Relaxed structures from a DFT study of a Si vacancy near the interface of pseudomorphic Si0.75Ge0.25 on Si(001)

They can include metastable forms and reference structures, such as a clean host or a free molecule. Learned potentials proposed many of the starting structures, and made any amorphous part.

A periodic cell (Ge30Si209, charge +2), relaxed in HSE06:
239
Lattice="12.174 0 0 0 12.174 0 0 0 32.9198" pbc="T T T"
Si 7.915 0.601 0.683
Si 11.565 1.858 0.691
Si 3.038 3.032 0.708
Si 6.679 4.29 0.686
Ge 10.343 5.475 0.713
Si 1.83 6.685 0.706
Si 5.468 7.928 0.703
Ge 9.12 9.137 0.711
Ge 0.631 10.308 0.687
Si 4.271 11.566 0.712
Ge 0.014 0.027 2.084
Si 3.66 1.216 2.078
Ge 7.311 2.445 2.08
Si 10.97 3.635 2.107
Si 2.405 4.851 2.058
Si 6.106 6.113 2.051
Si 9.752 7.312 2.119
Si 1.231 8.479 2.106
Si 4.856 9.74 2.085
Si 8.47 10.981 2.085
Ge 4.248 5.5 3.435
Si 7.911 6.714 3.434
Si 1.865 0.612 3.465
Si 5.469 1.798 3.459
Si 9.164 3.029 3.478
Si 0.604 4.281 3.461
Si 11.582 7.896 3.476
Si 3.038 9.139 3.465
Si 6.67 10.355 3.459
Ge 10.306 11.572 3.495
Si 6.088 0.004 4.838
Si 3.609 7.323 4.839
Si 7.296 8.52 4.788
Si 10.974 9.711 4.827
Si 2.465 10.977 4.825
Si 9.719 1.244 4.898
Ge 1.208 2.436 4.868
Ge 4.868 3.628 4.875
Ge 8.533 4.882 4.851
Si 0.006 6.084 4.86
Si 7.884 0.641 6.225
Si 1.824 6.691 6.23
Ge 5.479 7.885 6.202
Ge 9.138 9.08 6.204
Ge 0.617 10.374 6.227
Si 4.26 11.621 6.199
Si 11.534 1.828 6.273
Si 3.028 3.053 6.283
Si 6.708 4.255 6.26
Si 10.383 5.467 6.252
Si 3.653 1.228 7.618
Si 7.304 2.443 7.619
Si 10.957 3.653 7.637
Si 2.427 4.881 7.622
Si 6.081 6.055 7.622
Si 9.727 7.248 7.622
Si 1.21 8.508 7.592
Ge 4.883 9.791 7.599
Ge 8.539 10.975 7.62
Si 12.165 0.033 7.652
Si 1.832 0.633 8.989
Si 5.474 1.861 8.972
Si 9.125 3.031 8.994
Si 0.611 4.271 8.997
Si 4.262 5.446 8.981
Si 7.904 6.651 8.972
Ge 11.559 7.92 9.012
Ge 3.012 9.163 9.012
Si 6.706 10.352 9.009
Si 10.367 11.58 9.038
Si 1.242 2.454 10.349
Si 8.493 4.848 10.345
Ge 6.119 0.04 10.377
Si 9.719 1.225 10.382
Si 4.865 3.649 10.375
Si 0.031 6.071 10.393
Ge 3.659 7.267 10.406
Ge 7.318 8.496 10.39
Si 10.951 9.766 10.419
Si 2.372 11.006 10.396
Ge 11.589 1.796 11.746
Si 3.038 3.056 11.739
Si 6.689 4.264 11.734
Ge 10.317 5.516 11.735
Si 7.93 0.635 11.806
Si 1.821 6.681 11.798
Si 5.481 7.876 11.804
Si 9.134 9.17 11.787
Si 0.605 10.341 11.778
Ge 4.243 11.592 11.78
Si 7.315 2.5 13.148
Si 9.697 7.345 13.142
Si 1.237 8.517 13.132
Si 3.582 1.277 13.171
Ge 10.955 3.662 13.167
Si 2.442 4.833 13.157
Si 6.119 6.044 13.17
Ge 4.88 9.716 13.2
Si 8.528 10.985 13.163
Si 0.003 12.132 13.164
Si 1.824 0.544 14.522
Ge 5.46 1.856 14.54
Si 9.1 3.082 14.543
Si 0.637 4.256 14.527
Si 4.255 5.508 14.484
Si 7.903 6.732 14.532
Ge 11.549 7.947 14.516
Si 3.024 9.078 14.546
Si 6.725 10.393 14.548
Si 10.354 11.559 14.525
Ge 9.745 1.234 15.91
Ge 1.287 2.421 15.899
Si 8.45 4.885 15.888
Ge 12.159 6.062 15.929
Si 3.658 7.256 15.939
Si 7.303 8.553 15.913
Si 10.944 9.774 15.928
Si 2.441 10.916 15.912
Si 6.084 0.018 15.964
Si 7.911 0.597 17.316
Si 11.592 1.835 17.327
Si 3.133 3.051 17.295
Si 6.652 4.254 17.283
Si 10.281 5.456 17.304
Si 1.834 6.695 17.312
Si 5.482 7.924 17.27
Si 9.128 9.134 17.282
Si 0.608 10.352 17.279
Si 4.254 11.541 17.281
Si 3.704 1.21 18.637
Si 7.272 2.426 18.636
Si 2.484 4.875 18.64
Si 6.048 6.085 18.626
Si 9.727 7.304 18.641
Si 1.218 8.531 18.649
Si 10.949 3.655 18.654
Si 4.868 9.73 18.653
Si 8.522 10.943 18.661
Si 0.014 12.171 18.653
Si 1.833 0.628 19.999
Si 5.488 1.818 20.036
Si 9.12 3.049 20.006
Si 0.621 4.251 19.994
Si 4.266 5.485 20.036
Si 7.91 6.679 19.995
Si 11.564 7.909 20
Si 3.042 9.134 20.012
Si 6.694 10.339 20.014
Si 10.352 11.561 20.01
Si 9.73 1.211 21.362
Si 1.224 2.439 21.367
Si 4.873 3.651 21.382
Si 8.514 4.867 21.368
Si 0.014 6.088 21.355
Si 3.649 7.315 21.382
Si 7.292 8.508 21.364
Si 10.958 9.733 21.366
Si 2.449 10.968 21.363
Si 6.095 12.161 21.383
Si 7.917 0.602 22.737
Si 11.56 1.83 22.72
Si 3.043 3.048 22.736
Si 6.698 4.257 22.739
Si 10.357 5.472 22.716
Si 1.825 6.698 22.733
Si 5.478 7.911 22.737
Si 9.13 9.119 22.72
Si 0.611 10.355 22.718
Si 4.263 11.567 22.736
Si 12.171 0.002 24.082
Si 3.651 1.22 24.093
Si 7.308 2.429 24.094
Si 10.957 3.652 24.086
Si 2.433 4.873 24.093
Si 6.088 6.085 24.095
Si 9.744 7.299 24.081
Si 1.218 8.529 24.086
Si 4.871 9.74 24.093
Si 8.523 10.946 24.088
Si 1.822 0.613 25.447
Si 9.133 3.041 25.45
Si 0.608 4.263 25.45
Si 7.92 6.691 25.447
Si 11.566 7.916 25.445
Si 3.044 9.133 25.448
Si 10.349 11.562 25.447
Si 5.478 1.825 25.451
Si 4.261 5.478 25.452
Si 6.697 10.345 25.451
Si 9.74 1.216 26.81
Si 1.216 2.438 26.81
Si 4.87 3.651 26.809
Si 8.522 4.865 26.81
Si -0.001 6.09 26.808
Si 3.652 7.306 26.806
Si 7.31 8.518 26.807
Si 10.958 9.739 26.809
Si 2.433 10.96 26.806
Si 6.086 12.172 26.81
Si 7.91 0.608 28.169
Si 11.566 1.828 28.171
Si 3.045 3.045 28.169
Si 6.693 4.258 28.17
Si 10.347 5.476 28.168
Si 1.828 6.699 28.167
Si 5.481 7.91 28.162
Si 9.132 9.133 28.17
Si 0.611 10.349 28.167
Si 4.258 11.567 28.169
Si 0.006 0.002 29.527
Si 3.652 1.221 29.532
Si 7.299 2.432 29.532
Si 10.956 3.654 29.536
Si 2.437 4.873 29.526
Si 6.079 6.084 29.526
Si 9.734 7.301 29.524
Si 1.222 8.525 29.527
Si 4.873 9.735 29.519
Si 8.521 10.96 29.53
Si 1.829 0.61 30.892
Si 5.474 1.828 30.9
Si 9.125 3.04 30.89
Si 0.616 4.265 30.889
Si 4.256 5.481 30.896
Si 7.902 6.697 30.881
Si 11.564 7.908 30.875
Si 3.055 9.125 30.885
Si 6.691 10.351 30.885
Si 10.352 11.575 30.884
Si 8.494 4.868 32.235
Si 0.019 6.098 32.243
Si 7.273 8.516 32.239
Si 10.953 9.736 32.217
Si 2.476 10.961 32.236
Si 9.744 1.22 32.257
Si 1.22 2.439 32.252
Si 4.856 3.655 32.261
Si 3.649 7.305 32.264
Si 6.087 12.172 32.255

A periodic cell (Ge30Si209, charge +1, net moment 1 μB), relaxed in HSE06:
239
Lattice="12.174 0 0 0 12.174 0 0 0 32.9198" pbc="T T T"
Si 7.914 0.605 0.683
Si 11.564 1.861 0.69
Si 3.037 3.036 0.708
Si 6.678 4.294 0.686
Ge 10.343 5.48 0.712
Si 1.829 6.688 0.706
Si 5.468 7.932 0.703
Ge 9.119 9.14 0.711
Ge 0.63 10.311 0.687
Si 4.269 11.57 0.712
Ge 0.013 0.031 2.083
Si 3.659 1.22 2.078
Ge 7.31 2.45 2.08
Si 10.969 3.639 2.105
Si 2.404 4.854 2.059
Si 6.105 6.116 2.052
Si 9.751 7.315 2.118
Si 1.231 8.482 2.106
Si 4.854 9.744 2.085
Si 8.468 10.986 2.085
Ge 4.247 5.504 3.437
Si 7.909 6.719 3.434
Si 1.863 0.618 3.465
Si 5.468 1.804 3.459
Si 9.164 3.037 3.476
Si 0.602 4.284 3.461
Si 11.581 7.9 3.475
Si 3.038 9.143 3.465
Si 6.666 10.362 3.458
Ge 10.304 11.577 3.494
Si 6.086 0.012 4.838
Si 3.607 7.327 4.841
Si 7.292 8.527 4.786
Si 10.972 9.717 4.825
Si 2.464 10.983 4.823
Si 9.719 1.253 4.894
Ge 1.206 2.441 4.87
Ge 4.867 3.634 4.878
Ge 8.532 4.889 4.852
Si 0.004 6.088 4.859
Si 7.885 0.652 6.222
Si 1.82 6.696 6.231
Ge 5.478 7.891 6.204
Ge 9.133 9.088 6.199
Ge 0.615 10.379 6.223
Si 4.257 11.629 6.198
Si 11.53 1.833 6.275
Si 3.025 3.06 6.286
Si 6.707 4.263 6.263
Si 10.382 5.476 6.253
Si 3.648 1.234 7.621
Si 7.303 2.45 7.62
Si 10.954 3.66 7.638
Si 2.423 4.888 7.625
Si 6.081 6.062 7.627
Si 9.72 7.26 7.619
Si 1.203 8.515 7.59
Ge 4.879 9.799 7.596
Ge 8.542 10.988 7.612
Si 12.164 0.036 7.651
Si 1.825 0.643 8.994
Si 5.471 1.868 8.973
Si 9.124 3.04 8.998
Si 0.605 4.281 9.001
Si 4.258 5.458 8.984
Si 7.906 6.659 8.978
Ge 11.547 7.933 9.01
Ge 3.007 9.167 9.005
Si 6.713 10.362 8.995
Si 10.37 11.58 9.04
Ge 6.119 0.041 10.366
Si 9.73 1.229 10.378
Si 1.235 2.466 10.357
Si 4.862 3.656 10.374
Si 8.494 4.854 10.355
Si 0.016 6.088 10.386
Ge 3.652 7.283 10.403
Ge 7.317 8.516 10.38
Si 10.949 9.772 10.434
Si 2.363 11.009 10.39
Si 3.03 3.083 11.74
Si 6.681 4.281 11.737
Si 7.943 0.62 11.788
Ge 11.583 1.808 11.766
Ge 10.321 5.515 11.753
Si 1.801 6.693 11.782
Si 5.491 7.886 11.785
Si 9.131 9.159 11.801
Si 0.607 10.355 11.794
Ge 4.244 11.577 11.764
Si 3.563 1.271 13.138
Si 7.348 2.497 13.114
Si 2.433 4.882 13.137
Si 1.23 8.523 13.136
Ge 10.957 3.669 13.209
Si 6.082 6.072 13.152
Si 9.677 7.33 13.168
Ge 4.872 9.711 13.198
Si 8.534 10.983 13.17
Si 0.014 12.152 13.186
Ge 5.519 1.694 14.412
Si 0.671 4.261 14.544
Si 4.254 5.466 14.482
Si 7.866 6.691 14.545
Ge 11.542 7.94 14.524
Si 6.729 10.367 14.547
Si 10.361 11.563 14.535
Si 1.84 0.579 14.551
Si 9.082 3.086 14.572
Si 3.017 9.082 14.559
Ge 9.791 1.249 15.926
Ge 1.46 2.494 15.95
Si 8.28 4.822 15.939
Ge 12.119 6.045 15.943
Si 3.638 7.244 15.907
Si 7.289 8.525 15.921
Si 10.944 9.771 15.935
Si 2.451 10.931 15.911
Si 6.111 12.165 15.98
Si 7.937 0.612 17.329
Si 11.684 1.869 17.313
Si 3.479 3.155 17.285
Si 6.33 4.122 17.276
Si 10.197 5.418 17.289
Si 1.829 6.675 17.308
Si 5.455 7.894 17.27
Si 9.121 9.122 17.282
Si 0.616 10.355 17.28
Si 4.261 11.55 17.297
Si 0.027 0.007 18.649
Si 3.721 1.235 18.648
Si 2.51 4.861 18.64
Si 6.031 6.052 18.63
Si 9.716 7.286 18.637
Si 1.221 8.521 18.641
Si 4.868 9.719 18.648
Si 7.257 2.43 18.655
Si 10.951 3.652 18.65
Si 8.524 10.938 18.66
Si 1.853 0.633 19.992
Si 9.118 3.037 19.998
Si 0.636 4.251 19.976
Si 7.892 6.661 19.983
Si 11.562 7.898 19.988
Si 3.04 9.132 20.012
Si 6.694 10.328 20.014
Si 10.36 11.562 20.001
Si 5.501 1.786 20.067
Si 4.257 5.501 20.06
Si 0.023 6.081 21.346
Si 9.729 1.206 21.359
Si 1.222 2.439 21.361
Si 4.875 3.646 21.382
Si 8.521 4.859 21.362
Si 3.646 7.325 21.399
Si 7.293 8.493 21.358
Si 10.96 9.728 21.355
Si 2.449 10.97 21.359
Si 6.101 12.137 21.405
Si 7.926 0.59 22.743
Si 11.561 1.825 22.714
Si 3.043 3.044 22.733
Si 6.702 4.252 22.736
Si 10.362 5.469 22.707
Si 1.82 6.699 22.738
Si 5.482 7.912 22.744
Si 9.131 9.114 22.712
Si 0.613 10.351 22.712
Si 4.261 11.555 22.745
Si 3.651 1.216 24.091
Si 7.31 2.424 24.092
Si 10.959 3.649 24.08
Si 2.434 4.87 24.092
Si 6.091 6.08 24.093
Si 9.748 7.294 24.075
Si 1.215 8.529 24.088
Si 4.872 9.734 24.103
Si 8.531 10.936 24.091
Si 12.172 12.172 24.078
Si 1.822 0.609 25.445
Si 5.479 1.822 25.448
Si 9.135 3.039 25.447
Si 0.607 4.26 25.447
Si 4.262 5.475 25.449
Si 7.923 6.69 25.444
Si 11.564 7.914 25.445
Si 10.354 11.558 25.448
Si 3.042 9.128 25.452
Si 6.701 10.344 25.454
Si 9.742 1.214 26.808
Si 1.216 2.435 26.808
Si 4.871 3.648 26.807
Si 8.523 4.864 26.808
Si -0.001 6.087 26.806
Si 3.652 7.301 26.807
Si 7.312 8.515 26.806
Si 10.959 9.737 26.811
Si 2.434 10.958 26.806
Si 6.088 12.172 26.81
Si 7.912 0.609 28.168
Si 11.567 1.828 28.17
Si 3.045 3.044 28.166
Si 6.694 4.258 28.168
Si 10.347 5.475 28.167
Si 1.827 6.696 28.166
Si 5.481 7.908 28.161
Si 9.132 9.133 28.171
Si 0.613 10.348 28.168
Si 4.259 11.566 28.168
Si 0.006 0.002 29.526
Si 3.653 1.221 29.531
Si 7.3 2.433 29.531
Si 10.957 3.654 29.535
Si 2.437 4.872 29.525
Si 6.08 6.083 29.525
Si 9.735 7.301 29.524
Si 1.223 8.524 29.527
Si 4.874 9.735 29.518
Si 8.522 10.961 29.53
Si 1.829 0.611 30.891
Si 5.474 1.83 30.898
Si 9.124 3.042 30.89
Si 0.616 4.266 30.889
Si 4.256 5.481 30.895
Si 7.902 6.699 30.88
Si 11.564 7.909 30.875
Si 3.056 9.126 30.885
Si 6.691 10.352 30.885
Si 10.352 11.576 30.883
Si 8.494 4.87 32.235
Si 0.02 6.1 32.242
Si 7.273 8.518 32.238
Si 10.953 9.738 32.216
Si 2.476 10.962 32.236
Si 6.086 0 32.255
Si 9.743 1.222 32.257
Si 1.22 2.44 32.252
Si 4.856 3.656 32.261
Si 3.65 7.306 32.264

A periodic cell (Ge30Si209), relaxed in HSE06:
239
Lattice="12.174 0 0 0 12.174 0 0 0 32.9198" pbc="T T T"
Si 7.914 0.601 0.684
Si 11.564 1.857 0.69
Si 3.038 3.031 0.71
Si 6.678 4.289 0.688
Ge 10.342 5.475 0.713
Si 1.83 6.683 0.707
Si 5.467 7.927 0.704
Ge 9.119 9.136 0.711
Ge 0.631 10.308 0.687
Si 4.271 11.566 0.713
Ge 0.014 0.027 2.084
Si 3.661 1.215 2.079
Ge 7.31 2.445 2.082
Si 10.969 3.633 2.106
Si 2.405 4.849 2.06
Si 6.104 6.112 2.053
Si 9.75 7.31 2.118
Si 1.232 8.478 2.106
Si 4.856 9.739 2.087
Si 8.469 10.981 2.085
Ge 4.246 5.497 3.439
Si 7.908 6.714 3.434
Si 1.867 0.609 3.466
Si 5.47 1.797 3.463
Si 9.164 3.031 3.478
Si 0.602 4.276 3.46
Si 11.581 7.893 3.472
Si 3.039 9.136 3.466
Si 6.668 10.355 3.461
Ge 10.305 11.571 3.493
Si 6.089 0.004 4.842
Si 3.607 7.321 4.843
Si 7.295 8.519 4.789
Si 10.974 9.71 4.821
Si 2.466 10.974 4.826
Si 9.719 1.244 4.895
Ge 1.21 2.432 4.869
Ge 4.868 3.626 4.881
Ge 8.531 4.884 4.851
Si 0.005 6.08 4.856
Si 7.888 0.64 6.227
Si 10.381 5.471 6.249
Si 1.818 6.687 6.229
Ge 5.479 7.885 6.206
Ge 9.139 9.084 6.199
Ge 0.614 10.366 6.222
Si 4.26 11.619 6.202
Si 11.534 1.821 6.271
Si 3.026 3.05 6.289
Si 6.709 4.253 6.266
Si 12.161 0.02 7.648
Si 3.648 1.224 7.623
Si 7.305 2.439 7.622
Si 10.956 3.652 7.624
Si 2.425 4.881 7.625
Si 6.086 6.054 7.628
Si 9.732 7.258 7.619
Si 1.203 8.503 7.592
Ge 4.881 9.789 7.601
Ge 8.544 10.974 7.622
Si 1.819 0.623 8.987
Si 5.473 1.854 8.975
Si 9.136 3.025 8.988
Si 0.599 4.274 8.991
Si 4.262 5.447 8.984
Si 7.917 6.658 8.969
Ge 11.554 7.925 9.026
Ge 3.002 9.157 9.005
Si 6.713 10.348 9.005
Si 10.373 11.571 9.05
Si 1.212 2.449 10.332
Si 8.522 4.852 10.327
Ge 6.115 0.023 10.371
Si 9.72 1.217 10.384
Si 4.864 3.645 10.372
Si 0.031 6.074 10.399
Ge 3.66 7.277 10.402
Ge 7.321 8.499 10.39
Si 2.369 10.996 10.391
Si 10.951 9.765 10.455
Si 3.005 3.04 11.702
Si 6.722 4.273 11.695
Si 7.929 0.636 11.795
Ge 11.577 1.799 11.769
Ge 10.329 5.507 11.759
Si 1.826 6.669 11.794
Si 5.492 7.874 11.799
Si 9.124 9.161 11.819
Si 0.618 10.345 11.81
Ge 4.23 11.58 11.769
Si 3.609 1.274 13.121
Si 7.301 2.494 13.103
Si 2.461 4.83 13.121
Si 6.092 6.032 13.127
Si 1.248 8.5 13.146
Ge 10.953 3.659 13.223
Si 9.674 7.322 13.177
Ge 4.881 9.712 13.199
Si 8.518 10.997 13.176
Si 0.029 12.151 13.199
Si 1.886 0.563 14.539
Ge 5.338 2.243 14.485
Si 0.693 4.229 14.542
Si 4.379 5.117 14.461
Si 7.842 6.71 14.549
Ge 11.548 7.926 14.529
Si 10.356 11.576 14.535
Si 9.041 3.103 14.557
Si 3.064 8.975 14.57
Si 6.684 10.49 14.57
Si 6.033 0.227 15.896
Ge 9.781 1.274 15.923
Ge 12.124 6.018 15.943
Si 3.707 7.046 15.877
Si 7.261 8.583 15.901
Si 10.944 9.773 15.928
Si 2.481 10.882 15.899
Ge 1.517 2.48 15.97
Si 8.229 4.826 15.955
Si 7.891 0.652 17.299
Si 11.697 1.879 17.302
Si 6.263 4.133 17.349
Si 10.178 5.414 17.283
Si 1.852 6.64 17.299
Si 5.454 7.875 17.258
Si 9.107 9.135 17.268
Si 0.627 10.352 17.266
Si 4.279 11.596 17.265
Si 3.53 3.192 17.367
Si 0.027 0.008 18.637
Si 9.712 7.294 18.626
Si 1.237 8.511 18.616
Si 4.867 9.734 18.607
Si 8.5 10.965 18.627
Si 3.707 1.233 18.674
Si 7.258 2.445 18.681
Si 10.948 3.654 18.651
Si 2.493 4.859 18.69
Si 6.044 6.075 18.672
Si 1.839 0.635 20.002
Si 9.121 3.044 20.009
Si 0.616 4.258 20
Si 7.905 6.678 20.003
Si 11.568 7.9 19.968
Si 3.045 9.147 19.992
Si 6.688 10.329 19.994
Si 10.346 11.571 19.976
Si 5.498 1.783 20.082
Si 4.253 5.524 20.084
Si 10.957 9.735 21.333
Si 9.73 1.207 21.359
Si 1.21 2.44 21.372
Si 4.872 3.652 21.388
Si 8.526 4.867 21.373
Si 0.01 6.094 21.354
Si 3.643 7.35 21.405
Si 7.297 8.51 21.361
Si 2.442 10.97 21.357
Si 6.099 12.13 21.406
Si 7.925 0.589 22.742
Si 11.555 1.824 22.723
Si 3.038 3.049 22.735
Si 6.702 4.257 22.738
Si 10.359 5.48 22.721
Si 1.815 6.713 22.738
Si 5.483 7.926 22.746
Si 9.135 9.125 22.709
Si 0.605 10.353 22.705
Si 4.256 11.555 22.744
Si 3.649 1.219 24.09
Si 7.309 2.425 24.09
Si 10.956 3.652 24.085
Si 2.43 4.878 24.089
Si 6.089 6.087 24.092
Si 9.743 7.305 24.08
Si 1.206 8.537 24.09
Si 4.87 9.741 24.109
Si 8.535 10.941 24.094
Si 12.171 12.171 24.08
Si 1.821 0.609 25.445
Si 5.478 1.824 25.447
Si 9.133 3.041 25.448
Si 0.606 4.263 25.448
Si 4.259 5.48 25.448
Si 7.919 6.696 25.446
Si 11.559 7.919 25.451
Si 3.037 9.131 25.453
Si 6.702 10.348 25.456
Si 10.354 11.561 25.453
Si 6.088 0.001 26.811
Si 9.742 1.217 26.811
Si 1.216 2.437 26.807
Si 4.869 3.651 26.804
Si 8.52 4.867 26.807
Si 12.17 6.089 26.808
Si 3.648 7.304 26.807
Si 7.308 8.519 26.81
Si 10.957 9.74 26.818
Si 2.433 10.96 26.809
Si 7.912 0.611 28.169
Si 11.568 1.829 28.172
Si 3.045 3.044 28.166
Si 6.692 4.258 28.167
Si 10.344 5.475 28.168
Si 1.824 6.697 28.168
Si 5.478 7.91 28.162
Si 9.129 9.133 28.174
Si 0.612 10.349 28.171
Si 4.259 11.567 28.169
Si 0.006 0.002 29.529
Si 3.653 1.221 29.531
Si 7.299 2.433 29.531
Si 10.956 3.654 29.536
Si 2.436 4.871 29.525
Si 6.077 6.083 29.525
Si 9.733 7.3 29.526
Si 1.222 8.524 29.529
Si 4.872 9.735 29.52
Si 8.52 10.961 29.532
Si 1.829 0.61 30.892
Si 5.474 1.828 30.899
Si 9.124 3.041 30.891
Si 0.616 4.264 30.889
Si 4.255 5.479 30.895
Si 7.9 6.696 30.881
Si 11.563 7.907 30.876
Si 3.055 9.124 30.887
Si 6.69 10.351 30.886
Si 10.351 11.575 30.884
Si 8.492 4.867 32.236
Si 0.02 6.097 32.243
Si 7.272 8.515 32.239
Si 10.953 9.736 32.217
Si 2.476 10.961 32.237
Si 9.742 1.22 32.258
Si 1.221 2.438 32.253
Si 4.855 3.654 32.262
Si 3.649 7.304 32.264
Si 6.086 12.172 32.256

A periodic cell (Ge30Si209), relaxed in HSE06:
239
Lattice="12.174 0 0 0 12.174 0 0 0 32.9198" pbc="T T T"
Si 7.914 0.601 0.684
Si 11.564 1.857 0.69
Si 3.038 3.031 0.71
Si 6.678 4.289 0.688
Ge 10.342 5.475 0.713
Si 1.83 6.683 0.707
Si 5.467 7.928 0.705
Ge 9.119 9.136 0.711
Ge 0.63 10.308 0.687
Si 4.271 11.566 0.714
Ge 0.014 0.027 2.084
Si 3.661 1.215 2.08
Ge 7.31 2.446 2.082
Si 10.969 3.633 2.106
Si 2.405 4.849 2.06
Si 6.104 6.112 2.053
Si 9.75 7.31 2.118
Si 1.231 8.478 2.106
Si 4.855 9.74 2.087
Si 8.469 10.981 2.085
Ge 4.247 5.497 3.44
Si 7.908 6.714 3.434
Si 1.867 0.609 3.465
Si 5.47 1.797 3.463
Si 9.164 3.031 3.478
Si 0.602 4.276 3.461
Si 11.581 7.893 3.472
Si 3.038 9.137 3.467
Si 6.668 10.355 3.461
Ge 10.305 11.571 3.493
Si 6.088 0.003 4.842
Si 3.608 7.321 4.843
Si 7.295 8.52 4.79
Si 10.974 9.71 4.821
Si 2.464 10.974 4.827
Si 9.719 1.244 4.895
Ge 1.21 2.431 4.868
Ge 4.868 3.626 4.881
Ge 8.531 4.884 4.851
Si 0.005 6.081 4.856
Si 7.888 0.639 6.228
Si 10.381 5.471 6.249
Si 1.819 6.689 6.23
Ge 5.479 7.885 6.206
Ge 9.14 9.084 6.2
Ge 0.612 10.367 6.223
Si 4.26 11.618 6.202
Si 11.534 1.82 6.27
Si 3.026 3.05 6.288
Si 6.71 4.253 6.265
Si 12.157 0.02 7.65
Si 3.647 1.223 7.622
Si 7.304 2.438 7.621
Si 10.957 3.651 7.623
Si 2.424 4.881 7.622
Si 6.086 6.055 7.626
Si 9.733 7.258 7.62
Si 1.205 8.505 7.594
Ge 4.881 9.789 7.602
Ge 8.544 10.973 7.623
Si 1.818 0.622 8.986
Si 5.472 1.853 8.975
Si 9.137 3.024 8.986
Si 0.599 4.274 8.99
Si 4.261 5.447 8.98
Si 7.917 6.657 8.967
Ge 11.557 7.923 9.026
Ge 3.004 9.161 9.01
Si 6.713 10.346 9.006
Si 10.369 11.572 9.055
Si 1.21 2.446 10.328
Si 8.524 4.85 10.323
Ge 6.114 0.021 10.371
Si 9.714 1.219 10.391
Si 4.863 3.647 10.368
Si 0.034 6.072 10.4
Ge 3.659 7.274 10.399
Ge 7.321 8.496 10.391
Si 2.372 11.002 10.397
Si 10.955 9.763 10.454
Si 3.002 3.039 11.695
Si 6.723 4.275 11.688
Si 7.918 0.642 11.803
Ge 11.576 1.798 11.768
Ge 10.329 5.507 11.758
Si 1.829 6.666 11.797
Si 5.489 7.868 11.796
Si 9.128 9.159 11.815
Si 0.621 10.344 11.811
Ge 4.233 11.589 11.779
Si 3.633 1.297 13.133
Si 7.267 2.498 13.115
Si 2.462 4.824 13.119
Si 6.089 6.026 13.125
Si 1.251 8.498 13.147
Ge 10.946 3.656 13.222
Si 9.673 7.321 13.176
Ge 4.879 9.707 13.192
Si 8.525 10.997 13.169
Si 0.037 12.153 13.199
Si 5.317 2.303 14.441
Si 1.899 0.562 14.538
Si 0.691 4.225 14.539
Si 4.399 5.05 14.456
Si 7.84 6.709 14.546
Ge 11.549 7.924 14.528
Si 6.689 10.478 14.549
Si 10.361 11.578 14.535
Si 9.03 3.1 14.556
Si 3.071 8.959 14.572
Ge 6.013 0.288 15.862
Ge 9.789 1.278 15.923
Ge 12.127 6.015 15.941
Si 3.717 7.015 15.868
Si 7.258 8.583 15.898
Si 10.941 9.771 15.926
Si 2.476 10.871 15.897
Ge 1.518 2.476 15.968
Si 8.233 4.828 15.954
Si 7.91 0.669 17.31
Si 11.701 1.88 17.304
Si 10.18 5.414 17.284
Si 1.857 6.635 17.295
Si 5.452 7.87 17.253
Si 9.104 9.135 17.266
Si 0.622 10.349 17.264
Si 4.253 11.595 17.275
Si 3.525 3.186 17.368
Si 6.272 4.132 17.35
Si 0.027 0.007 18.637
Si 9.712 7.296 18.625
Si 1.239 8.507 18.612
Si 4.866 9.732 18.602
Si 8.498 10.967 18.625
Si 3.699 1.233 18.681
Si 7.265 2.452 18.691
Si 10.949 3.655 18.653
Si 2.494 4.857 18.69
Si 6.045 6.075 18.671
Si 1.833 0.636 20.009
Si 9.125 3.049 20.017
Si 0.618 4.258 20.002
Si 7.906 6.678 20.003
Si 11.569 7.9 19.966
Si 3.045 9.146 19.99
Si 6.686 10.329 19.991
Si 10.345 11.572 19.975
Si 5.498 1.782 20.081
Si 4.254 5.523 20.083
Si 10.958 9.735 21.331
Si 9.731 1.207 21.36
Si 1.207 2.441 21.377
Si 4.872 3.652 21.388
Si 8.528 4.871 21.378
Si 0.011 6.095 21.354
Si 3.643 7.35 21.404
Si 7.297 8.511 21.359
Si 2.442 10.969 21.357
Si 6.098 12.129 21.405
Si 7.925 0.588 22.741
Si 11.553 1.824 22.727
Si 3.038 3.05 22.736
Si 6.702 4.258 22.739
Si 10.361 5.482 22.724
Si 1.816 6.714 22.738
Si 5.483 7.926 22.745
Si 9.135 9.125 22.708
Si 0.604 10.352 22.706
Si 4.256 11.555 22.744
Si 3.649 1.218 24.09
Si 7.309 2.425 24.09
Si 10.955 3.653 24.087
Si 2.43 4.879 24.09
Si 6.089 6.088 24.092
Si 9.743 7.307 24.081
Si 1.206 8.537 24.091
Si 4.87 9.741 24.109
Si 8.535 10.941 24.094
Si 12.171 12.171 24.081
Si 1.821 0.609 25.446
Si 5.478 1.824 25.447
Si 9.131 3.041 25.45
Si 0.607 4.264 25.449
Si 4.259 5.48 25.448
Si 7.918 6.696 25.446
Si 11.56 7.92 25.452
Si 3.037 9.132 25.453
Si 6.702 10.348 25.455
Si 10.354 11.561 25.454
Si 6.088 0.001 26.811
Si 9.742 1.217 26.811
Si 1.216 2.437 26.808
Si 4.869 3.651 26.804
Si 8.52 4.867 26.808
Si 12.17 6.09 26.809
Si 3.648 7.304 26.808
Si 7.308 8.519 26.81
Si 10.957 9.74 26.819
Si 2.433 10.961 26.809
Si 7.912 0.611 28.17
Si 11.568 1.83 28.172
Si 3.045 3.044 28.166
Si 6.691 4.259 28.168
Si 10.344 5.475 28.169
Si 1.824 6.697 28.168
Si 5.478 7.91 28.162
Si 9.129 9.133 28.175
Si 0.612 10.35 28.172
Si 4.26 11.567 28.17
Si 0.006 0.003 29.529
Si 3.653 1.222 29.531
Si 7.299 2.434 29.532
Si 10.956 3.654 29.537
Si 2.436 4.872 29.526
Si 6.077 6.084 29.526
Si 9.733 7.3 29.526
Si 1.222 8.524 29.53
Si 4.872 9.735 29.52
Si 8.52 10.962 29.533
Si 1.829 0.611 30.893
Si 5.474 1.828 30.9
Si 9.124 3.041 30.891
Si 0.616 4.264 30.89
Si 4.255 5.48 30.896
Si 7.9 6.697 30.881
Si 11.563 7.907 30.876
Si 3.055 9.125 30.887
Si 6.69 10.351 30.887
Si 10.351 11.575 30.885
Si 8.492 4.867 32.236
Si 0.019 6.097 32.244
Si 7.272 8.516 32.239
Si 10.953 9.736 32.217
Si 2.476 10.961 32.237
Si 9.742 1.22 32.258
Si 1.221 2.438 32.253
Si 4.855 3.654 32.262
Si 3.649 7.304 32.265
Si 6.086 12.172 32.256
